Relaxed structures: P-4m2 InGaSb2(100) [zincblende (110)] on Fm-3m MgO(100)

3 cells of InGaSb2(100) on 10 of MgO(100), with [001] along [01-3]; the film is strained by +3.6% and −0.8% in the plane and −1.2% along its normal. The learned potential PET-MAD placed the film on the substrate, for up to three pairs of terminations. DFT then relaxed up to 6 Å on each side of the interface, with the rest of the substrate held and the rest of the film rigid, and the same atoms of each slab alone.

The interface (15 Ga, 15 In, 90 Mg, 90 O and 30 Sb atoms), relaxed in r2SCAN+rVV10:
240
Lattice="2.9591 5.9181 0 -11.8363 5.9181 0 0 0 53.76" pbc="T T F"
O -1.482 1.479 6.839
O -7.4 4.438 6.839
O -4.441 4.438 6.839
O -1.482 4.438 6.839
O 1.477 4.438 6.839
O -10.359 7.397 6.839
O -7.4 7.397 6.839
O -4.441 7.397 6.839
O -1.482 7.397 6.839
O -7.4 10.357 6.839
Mg -2.962 2.959 6.854
Mg -0.003 2.959 6.854
Mg -8.88 5.918 6.854
Mg -5.921 5.918 6.854
Mg -2.962 5.918 6.854
Mg -0.003 5.918 6.854
Mg 2.956 5.918 6.854
Mg -8.88 8.877 6.854
Mg -5.921 8.877 6.854
Mg -2.962 8.877 6.854
Mg -1.482 1.479 8.943
Mg -7.4 4.439 8.943
Mg -4.441 4.439 8.943
Mg -1.482 4.439 8.943
Mg 1.477 4.439 8.943
Mg -10.359 7.397 8.943
Mg -7.4 7.397 8.943
Mg -4.441 7.397 8.943
Mg -1.482 7.398 8.943
Mg -7.4 10.357 8.943
O -2.962 2.958 8.961
O -0.003 2.958 8.961
O -8.88 5.918 8.961
O -5.921 5.918 8.961
O -2.962 5.918 8.961
O -0.003 5.918 8.961
O 2.956 5.918 8.961
O -8.88 8.877 8.961
O -5.921 8.877 8.961
O -2.962 8.877 8.961
Mg -2.961 2.959 11.037
Mg -0.002 2.959 11.037
Mg -8.879 5.918 11.037
Mg -5.92 5.918 11.037
Mg -2.961 5.918 11.037
Mg -0.002 5.918 11.037
Mg 2.957 5.918 11.037
Mg -8.879 8.877 11.037
Mg -5.92 8.877 11.037
Mg -2.961 8.877 11.037
O -1.481 1.479 11.055
O -7.4 4.438 11.055
O -4.44 4.438 11.055
O -1.481 4.438 11.055
O 1.478 4.438 11.055
O -10.359 7.397 11.055
O -7.4 7.397 11.055
O -4.44 7.397 11.055
O -1.481 7.397 11.055
O -7.4 10.356 11.055
O 0 0 13.137
Mg -1.48 1.48 13.137
O -5.918 2.959 13.137
O -2.959 2.959 13.137
O 0 2.959 13.137
Mg -7.398 4.439 13.137
Mg -4.439 4.439 13.137
Mg -1.48 4.439 13.137
Mg 1.479 4.439 13.137
O -8.877 5.918 13.137
O -5.918 5.918 13.137
O -2.959 5.918 13.137
O 0 5.918 13.137
Mg -10.357 7.398 13.137
Mg -7.398 7.398 13.137
Mg -4.439 7.398 13.137
Mg -1.479 7.398 13.137
O -8.877 8.877 13.137
O -5.918 8.877 13.137
Mg -7.398 10.357 13.137
Mg 0 0 15.23
O -1.48 1.48 15.23
Mg -5.918 2.959 15.23
Mg -2.959 2.959 15.23
Mg 0 2.959 15.23
O -7.398 4.439 15.23
O -4.439 4.439 15.23
O -1.48 4.439 15.23
O 1.479 4.439 15.23
Mg -8.877 5.918 15.23
Mg -5.918 5.918 15.23
Mg -2.959 5.918 15.23
Mg 0 5.918 15.23
O -10.357 7.398 15.23
O -7.398 7.398 15.23
O -4.439 7.398 15.23
O -1.479 7.398 15.23
Mg -8.877 8.877 15.23
Mg -5.918 8.877 15.23
O -7.398 10.357 15.23
O 0 0 17.322
Mg -1.48 1.48 17.322
O -5.918 2.959 17.322
O -2.959 2.959 17.322
O 0 2.959 17.322
Mg -7.398 4.439 17.322
Mg -4.439 4.439 17.322
Mg -1.48 4.439 17.322
Mg 1.479 4.439 17.322
O -8.877 5.918 17.322
O -5.918 5.918 17.322
O -2.959 5.918 17.322
O 0 5.918 17.322
Mg -10.357 7.398 17.322
Mg -7.398 7.398 17.322
Mg -4.439 7.398 17.322
Mg -1.479 7.398 17.322
O -8.877 8.877 17.322
O -5.918 8.877 17.322
Mg -7.398 10.357 17.322
Mg 0 0.001 19.42
O -1.48 1.48 19.424
Mg -5.917 2.959 19.422
Mg -2.959 2.959 19.422
Mg 0 2.959 19.422
O -7.397 4.438 19.425
O -4.438 4.439 19.427
O -1.479 4.439 19.427
O 1.479 4.438 19.425
Mg -8.877 5.917 19.421
Mg -5.918 5.916 19.421
Mg -2.958 5.918 19.423
Mg 0 5.919 19.422
O -10.355 7.397 19.425
O -7.396 7.396 19.426
O -4.439 7.397 19.428
O -1.481 7.398 19.427
Mg -8.877 8.876 19.421
Mg -5.918 8.877 19.42
O -7.397 10.356 19.424
O 0.002 0.004 21.516
Mg -1.48 1.481 21.525
O -5.919 2.964 21.531
O -2.961 2.958 21.523
O 0 2.956 21.525
Mg -7.398 4.437 21.523
Mg -4.436 4.441 21.53
Mg -1.478 4.441 21.53
Mg 1.48 4.435 21.524
O -8.874 5.912 21.528
O -5.923 5.908 21.528
O -2.958 5.92 21.53
O 0 5.921 21.526
Mg -10.355 7.4 21.526
Mg -7.398 7.395 21.525
Mg -4.437 7.395 21.526
Mg -1.479 7.395 21.53
O -8.876 8.872 21.523
O -5.914 8.883 21.523
Mg -7.399 10.355 21.521
Mg -5.912 2.957 23.613
Mg -2.952 2.965 23.6
Mg 0.002 2.964 23.624
O -1.483 4.436 23.637
O 1.493 4.435 23.62
Mg -8.88 5.924 23.614
Mg -5.912 5.921 23.618
Mg -2.96 5.913 23.638
Mg 0.001 5.912 23.621
Mg 2.955 5.918 23.583
O -7.396 7.384 23.624
O -4.446 7.406 23.62
Mg -8.876 8.872 23.626
Mg -5.929 8.868 23.603
O -7.394 10.365 23.634
O -1.477 1.48 23.658
O -7.401 4.432 23.728
O -4.443 4.436 23.653
O -10.361 7.392 23.667
O -1.471 7.405 23.67
Sb -3.503 7.062 26.743
Sb -7.483 9.119 26.731
Sb 0.478 5.135 26.783
In -4.759 9.511 27.218
In -0.847 7.49 27.414
In -8.7 11.509 27.448
Sb -6.753 5.529 29.025
Sb -2.804 3.6 29.054
Ga -0.143 3.995 29.098
Ga -4.096 5.967 29.087
Sb -10.654 7.571 29.101
Ga -7.978 7.93 29.059
In -3.606 1.981 31.264
In -7.547 3.948 31.262
Sb 0.537 5.329 31.315
In -11.486 5.909 31.273
Sb -3.415 7.293 31.309
Sb -7.346 9.254 31.303
Sb -2.814 3.545 33.484
Ga -0.156 3.932 33.484
Sb -6.76 5.518 33.484
Ga -4.101 5.905 33.484
Sb -10.705 7.49 33.484
Ga -8.047 7.878 33.484
In -3.609 1.958 35.68
In -7.554 3.931 35.68
Sb 0.535 5.314 35.678
In -11.5 5.904 35.68
Sb -3.41 7.287 35.678
Sb -7.356 9.26 35.678
Sb -2.814 3.545 37.874
Ga -0.156 3.932 37.874
Sb -6.76 5.518 37.874
Ga -4.101 5.905 37.874
Sb -10.705 7.49 37.874
Ga -8.047 7.878 37.874
In -3.609 1.958 40.07
In -7.554 3.931 40.07
Sb 0.535 5.314 40.069
In -11.5 5.904 40.07
Sb -3.41 7.287 40.069
Sb -7.356 9.26 40.069
Sb -2.814 3.545 42.264
Ga -0.156 3.932 42.264
Sb -6.76 5.518 42.264
Ga -4.101 5.905 42.264
Sb -10.705 7.49 42.264
Ga -8.047 7.878 42.264
Sb 0.563 5.367 44.406
Sb -3.383 7.34 44.406
Sb -7.328 9.313 44.406
In -3.573 2.024 44.562
In -7.518 3.997 44.562
In -11.464 5.969 44.562
Ga -0.348 3.544 46.073
Ga -4.294 5.517 46.073
Ga -8.239 7.489 46.073
Sb -2.864 3.445 46.931
Sb -6.809 5.418 46.931
Sb -10.755 7.39 46.931

The strained slab of P-4m2 InGaSb2(100) [zincblende (110)] alone (15 Ga, 15 In and 30 Sb atoms), relaxed in r2SCAN+rVV10:
60
Lattice="2.9591 5.9181 0 -11.8363 5.9181 0 0 0 33.6" pbc="T T F"
Sb 0.433 5.134 6.693
Sb -3.512 7.106 6.692
Sb -7.458 9.079 6.692
In -0.869 7.464 7.452
In -4.813 9.436 7.452
In -8.759 11.409 7.451
Ga -0.149 3.957 9.02
Ga -4.094 5.929 9.02
Ga -8.04 7.902 9.02
Sb -2.807 3.572 9.069
Sb -6.752 5.546 9.069
Sb -10.698 7.519 9.069
In -3.619 1.957 11.268
In -7.565 3.93 11.268
Sb 0.518 5.299 11.267
In -11.51 5.903 11.268
Sb -3.428 7.271 11.266
Sb -7.373 9.245 11.267
Sb -2.828 3.542 13.46
Ga -0.169 3.93 13.46
Sb -6.773 5.515 13.46
Ga -4.115 5.902 13.46
Sb -10.719 7.487 13.46
Ga -8.06 7.875 13.46
In -3.622 1.956 15.656
In -7.568 3.928 15.656
Sb 0.522 5.311 15.655
In -11.513 5.901 15.656
Sb -3.424 7.284 15.655
Sb -7.369 9.257 15.655
Sb -2.828 3.542 17.851
Ga -0.169 3.93 17.851
Sb -6.773 5.515 17.851
Ga -4.115 5.902 17.851
Sb -10.719 7.487 17.851
Ga -8.06 7.875 17.851
In -3.622 1.956 20.046
In -7.568 3.928 20.046
Sb 0.522 5.311 20.045
In -11.513 5.901 20.046
Sb -3.424 7.284 20.045
Sb -7.369 9.257 20.045
Sb -2.828 3.542 22.241
Ga -0.169 3.93 22.241
Sb -6.773 5.515 22.241
Ga -4.115 5.902 22.241
Sb -10.719 7.487 22.241
Ga -8.06 7.875 22.241
Sb 0.549 5.364 24.383
Sb -3.396 7.337 24.383
Sb -7.342 9.31 24.383
In -3.587 2.021 24.538
In -7.532 3.994 24.538
In -11.478 5.966 24.538
Ga -0.362 3.541 26.05
Ga -4.307 5.514 26.05
Ga -8.253 7.487 26.05
Sb -2.877 3.442 26.908
Sb -6.823 5.415 26.908
Sb -10.768 7.387 26.908

The interface (15 Ga, 15 In, 90 Mg, 90 O and 30 Sb atoms), relaxed in r2SCAN+rVV10:
240
Lattice="2.9591 5.9181 0 -11.8363 5.9181 0 0 0 53.76" pbc="T T F"
O -1.482 1.479 6.804
Mg -2.962 2.959 6.82
Mg -0.003 2.959 6.82
O -7.4 4.438 6.804
O -4.441 4.438 6.804
O -1.482 4.438 6.804
O 1.477 4.438 6.804
Mg -8.88 5.918 6.82
Mg -5.921 5.918 6.82
Mg -2.962 5.918 6.82
Mg -0.003 5.918 6.82
Mg 2.956 5.918 6.82
O -10.359 7.397 6.804
O -7.4 7.397 6.804
O -4.441 7.397 6.804
O -1.482 7.397 6.804
Mg -8.88 8.877 6.82
Mg -5.921 8.877 6.82
Mg -2.962 8.877 6.82
O -7.4 10.357 6.804
Mg -1.482 1.479 8.908
O -2.962 2.958 8.927
O -0.003 2.958 8.927
Mg -7.4 4.439 8.908
Mg -4.441 4.439 8.908
Mg -1.482 4.439 8.908
Mg 1.477 4.439 8.908
O -8.88 5.918 8.927
O -5.921 5.918 8.927
O -2.962 5.918 8.927
O -0.003 5.918 8.927
O 2.956 5.918 8.927
Mg -10.359 7.397 8.908
Mg -7.4 7.397 8.908
Mg -4.441 7.397 8.908
Mg -1.482 7.398 8.908
O -8.88 8.877 8.927
O -5.921 8.877 8.927
O -2.962 8.877 8.927
Mg -7.4 10.357 8.908
O -1.481 1.479 11.02
Mg -2.961 2.959 11.003
Mg -0.002 2.959 11.003
O -7.4 4.438 11.02
O -4.44 4.438 11.02
O -1.481 4.438 11.02
O 1.478 4.438 11.02
Mg -8.879 5.918 11.003
Mg -5.92 5.918 11.003
Mg -2.961 5.918 11.003
Mg -0.002 5.918 11.003
Mg 2.957 5.918 11.003
O -10.359 7.397 11.02
O -7.4 7.397 11.02
O -4.44 7.397 11.02
O -1.481 7.397 11.02
Mg -8.879 8.877 11.003
Mg -5.92 8.877 11.003
Mg -2.961 8.877 11.003
O -7.4 10.356 11.02
O 0 0 13.103
Mg -1.48 1.48 13.103
O -5.918 2.959 13.103
O -2.959 2.959 13.103
O 0 2.959 13.103
Mg -7.398 4.439 13.103
Mg -4.439 4.439 13.103
Mg -1.48 4.439 13.103
Mg 1.479 4.439 13.103
O -8.877 5.918 13.103
O -5.918 5.918 13.103
O -2.959 5.918 13.103
O 0 5.918 13.103
Mg -10.357 7.398 13.103
Mg -7.398 7.398 13.103
Mg -4.439 7.398 13.103
Mg -1.479 7.398 13.103
O -8.877 8.877 13.103
O -5.918 8.877 13.103
Mg -7.398 10.357 13.103
Mg 0 0 15.195
O -1.48 1.48 15.195
Mg -5.918 2.959 15.195
Mg -2.959 2.959 15.195
Mg 0 2.959 15.195
O -7.398 4.439 15.195
O -4.439 4.439 15.195
O -1.48 4.439 15.195
O 1.479 4.439 15.195
Mg -8.877 5.918 15.195
Mg -5.918 5.918 15.195
Mg -2.959 5.918 15.195
Mg 0 5.918 15.195
O -10.357 7.398 15.195
O -7.398 7.398 15.195
O -4.439 7.398 15.195
O -1.479 7.398 15.195
Mg -8.877 8.877 15.195
Mg -5.918 8.877 15.195
O -7.398 10.357 15.195
O 0 0 17.287
Mg -1.48 1.48 17.287
O -5.918 2.959 17.287
O -2.959 2.959 17.287
O 0 2.959 17.287
Mg -7.398 4.439 17.287
Mg -4.439 4.439 17.287
Mg -1.48 4.439 17.287
Mg 1.479 4.439 17.287
O -8.877 5.918 17.287
O -5.918 5.918 17.287
O -2.959 5.918 17.287
O 0 5.918 17.287
Mg -10.357 7.398 17.287
Mg -7.398 7.398 17.287
Mg -4.439 7.398 17.287
Mg -1.479 7.398 17.287
O -8.877 8.877 17.287
O -5.918 8.877 17.287
Mg -7.398 10.357 17.287
Mg 0 0.001 19.384
O -1.48 1.48 19.389
Mg -5.917 2.959 19.388
Mg -2.959 2.96 19.387
Mg -0.001 2.959 19.387
O -7.397 4.438 19.389
O -4.438 4.439 19.391
O -1.479 4.439 19.391
O 1.479 4.439 19.389
Mg -8.877 5.918 19.385
Mg -5.917 5.917 19.386
Mg -2.959 5.918 19.388
Mg 0 5.918 19.387
O -10.356 7.398 19.388
O -7.396 7.397 19.389
O -4.438 7.397 19.391
O -1.48 7.398 19.392
Mg -8.877 8.876 19.385
Mg -5.917 8.877 19.386
O -7.398 10.357 19.388
O 0.001 0.004 21.482
Mg -1.481 1.48 21.49
O -5.918 2.962 21.492
O -2.959 2.96 21.489
O 0 2.957 21.489
Mg -7.398 4.437 21.491
Mg -4.437 4.44 21.494
Mg -1.479 4.441 21.495
Mg 1.48 4.436 21.487
O -8.877 5.917 21.487
O -5.92 5.913 21.488
O -2.959 5.918 21.494
O 0.001 5.918 21.491
Mg -10.356 7.399 21.488
Mg -7.396 7.396 21.488
Mg -4.438 7.397 21.492
Mg -1.48 7.396 21.494
O -8.877 8.873 21.484
O -5.917 8.88 21.487
Mg -7.398 10.356 21.485
Mg -0.002 0 23.556
O -1.476 1.481 23.619
Mg -5.917 2.96 23.575
Mg -2.957 2.962 23.569
Mg 0.002 2.961 23.579
O -7.399 4.438 23.641
O -4.441 4.438 23.624
O -1.48 4.436 23.618
O 1.492 4.43 23.589
Mg -8.876 5.921 23.57
Mg -5.917 5.92 23.573
Mg -2.961 5.918 23.596
Mg 0.001 5.913 23.585
O -10.358 7.394 23.633
O -7.4 7.391 23.598
O -4.448 7.402 23.598
O -1.472 7.402 23.615
Mg -8.874 8.873 23.573
Mg -5.923 8.872 23.575
O -7.399 10.366 23.597
Sb 0.852 5.456 26.778
Sb -3.065 7.363 26.769
Sb -7.052 9.361 26.76
Ga -4.52 9.445 27.565
Ga -8.448 11.469 27.582
Ga -0.57 7.514 27.655
In 0.149 3.994 29.125
In -3.818 5.979 29.143
In -7.737 7.928 29.128
Sb -2.614 3.427 29.316
Sb -6.574 5.35 29.275
Sb -10.504 7.346 29.301
Sb 0.911 5.523 31.409
Sb -3.038 7.504 31.417
Sb -6.983 9.465 31.41
Ga -3.329 1.975 31.469
Ga -7.279 3.952 31.465
Ga -11.223 5.918 31.469
Sb -2.634 3.371 33.638
In 0.126 3.961 33.639
Sb -6.58 5.344 33.638
In -3.819 5.933 33.639
Sb -10.525 7.316 33.638
In -7.765 7.906 33.639
Ga -3.325 1.989 35.834
Ga -7.271 3.962 35.834
Sb 0.921 5.547 35.833
Ga -11.216 5.935 35.834
Sb -3.025 7.52 35.833
Sb -6.97 9.493 35.833
Sb -2.634 3.371 38.028
In 0.126 3.961 38.029
Sb -6.58 5.344 38.028
In -3.819 5.933 38.029
Sb -10.525 7.316 38.028
In -7.765 7.906 38.029
Ga -3.325 1.989 40.224
Ga -7.271 3.962 40.224
Sb 0.921 5.547 40.224
Ga -11.216 5.935 40.224
Sb -3.025 7.52 40.224
Sb -6.97 9.493 40.224
Sb -2.634 3.371 42.418
In 0.126 3.961 42.419
Sb -6.58 5.344 42.418
In -3.819 5.933 42.419
Sb -10.525 7.316 42.418
In -7.765 7.906 42.419
Sb 0.945 5.588 44.616
Sb -3.001 7.561 44.616
Sb -6.946 9.534 44.616
Ga -3.3 2.029 44.665
Ga -7.245 4.002 44.665
Ga -11.191 5.974 44.665
In -0.074 3.562 46.236
In -4.02 5.535 46.236
In -7.965 7.508 46.236
Sb -2.718 3.206 46.996
Sb -6.663 5.179 46.996
Sb -10.609 7.152 46.996

The strained slab of P-4m2 InGaSb2(100) [zincblende (110)] alone (15 Ga, 15 In and 30 Sb atoms), relaxed in r2SCAN+rVV10:
60
Lattice="2.9591 5.9181 0 -11.8363 5.9181 0 0 0 33.6" pbc="T T F"
Sb 0.843 5.426 6.677
Sb -3.101 7.4 6.678
Sb -7.047 9.373 6.678
Ga -0.589 7.493 7.543
Ga -4.534 9.466 7.543
Ga -8.481 11.439 7.543
In 0.125 3.991 9.038
In -3.82 5.964 9.039
In -7.766 7.936 9.039
Sb -2.637 3.399 9.227
Sb -6.582 5.372 9.227
Sb -10.527 7.345 9.227
Sb 0.889 5.52 11.326
Sb -3.056 7.493 11.326
Sb -7.002 9.466 11.326
Ga -3.351 1.971 11.394
Ga -7.296 3.944 11.394
Ga -11.242 5.917 11.394
Sb -2.656 3.37 13.558
In 0.105 3.96 13.559
Sb -6.601 5.343 13.558
In -3.841 5.933 13.559
Sb -10.546 7.316 13.558
In -7.786 7.906 13.559
Ga -3.346 1.989 15.754
Ga -7.292 3.961 15.754
Sb 0.899 5.547 15.754
Ga -11.237 5.934 15.754
Sb -3.046 7.519 15.754
Sb -6.992 9.492 15.754
Sb -2.656 3.37 17.948
In 0.105 3.96 17.95
Sb -6.601 5.343 17.948
In -3.841 5.933 17.95
Sb -10.546 7.316 17.948
In -7.786 7.906 17.95
Ga -3.346 1.989 20.144
Ga -7.292 3.961 20.144
Sb 0.899 5.547 20.144
Ga -11.237 5.934 20.144
Sb -3.046 7.519 20.144
Sb -6.992 9.492 20.144
Sb -2.656 3.37 22.339
In 0.105 3.96 22.34
Sb -6.601 5.343 22.339
In -3.841 5.933 22.34
Sb -10.546 7.316 22.339
In -7.786 7.906 22.34
Sb 0.923 5.588 24.536
Sb -3.022 7.56 24.536
Sb -6.968 9.533 24.536
Ga -3.321 2.029 24.585
Ga -7.267 4.001 24.585
Ga -11.212 5.974 24.585
In -0.096 3.562 26.157
In -4.041 5.535 26.157
In -7.987 7.507 26.157
Sb -2.739 3.206 26.917
Sb -6.684 5.178 26.917
Sb -10.63 7.151 26.917
